Crystal record: HfMnGaC (P-6m2)

This crystal was built from TiMnGaC (P-6m2; itself a constructed crystal) by replacing Ti by Hf.

How was it computed?
We optimised the atoms and lattice with plane-wave PBEsol in VASP, keeping the symmetry. For comparison we relaxed it with the machine-learned potential MACE-MPA-0.

Computing times, on virtual CPUs of a shared Intel Xeon server
Method | k-points | One run
PBEsol (VASP) | 15×15×3 | not given
r2SCAN (GPAW) | 15×15×3 | 3.9 min on 8 CPUs
TM (VASP) | 15×15×3 | not given
MACE-MPA-0 | n/a | under 1 s on 1 CPU
PBEsol+DMFT (w2dynamics) | 16×16×4 | not given
One run is the wall time to compute the 8-atom cell from scratch, at fixed geometry with those k-points, plus any analysis of its bands, orbitals and charges, which differs between methods. DMFT's k-points and times are for primitive cells, which can have fewer atoms, and one run covers its bands and all the iterations of its loop.

The formation energy's elemental references include diamond-cubic C and antiferromagnetic fcc Mn. The anisotropy is the energy with the spins across an axis, as a mean over such directions, less that with them along it. Here that axis is the crystal's main axis of symmetry. It is the spin-orbit part alone, with no dipolar or shape energy, for a perfectly ordered crystal at 0 K, from the magnetic force theorem on a finer k-mesh than the one listed (in the first method, 24×24×5). In tests on 17 metals, PBEsol gave the measured sign for 16, but came within a factor of two for only 10. Bulk HfMnGaC was computed with parallel spins. At its relaxed geometry under PBEsol, one antiparallel start ends about 90 meV per magnetic atom higher, and no other order was tried.

Where are the atoms?
data_HfMnGaC
_symmetry_space_group_name_H-M 'P-6m2'
_symmetry_Int_Tables_number 187
_cell_length_a 3.09
_cell_length_b 3.09
_cell_length_c 12.761
_cell_angle_alpha 90
_cell_angle_beta 90
_cell_angle_gamma 120
loop_
_atom_site_label
_atom_site_fract_x
_atom_site_fract_y
_atom_site_fract_z
C1 0.3333 0.6667 0.2167
Hf1 0.6667 0.3333 0.3212
Mn1 0 0 0.1513
Ga1 0.6667 0.3333 0
Ga2 0 0 0.5

What is known of its stability?
At 0 K, MACE-MPA-0 finds no imaginary vibration in a supercell of 32 atoms.

What does the calculation predict?
Property | PBEsol | MACE-MPA-0
Formation energy (eV/atom) | −0.429 | −0.385
Spin moment per atom (μB) | 0.32 | n/a
Volume per atom (Å³) | 13.19 | 13.58
Magnetocrystalline anisotropy (positive for an easy axis), in meV/atom | −0.128 | n/a

It has no band gap in PBEsol, and the states at the Fermi level are mainly Mn d. Dynamical mean-field theory (PBEsol+DMFT in w2dynamics; U = 6 eV and J = 0.76 eV on Mn d) describes the paramagnet at 600 K. Such results depend on U and J. The paramagnet is a metal whose quasiparticles are damped, so its mass enhancement is rough. It has a mass enhancement of 2.0 and unscreened d moments of up to 1.0 μB.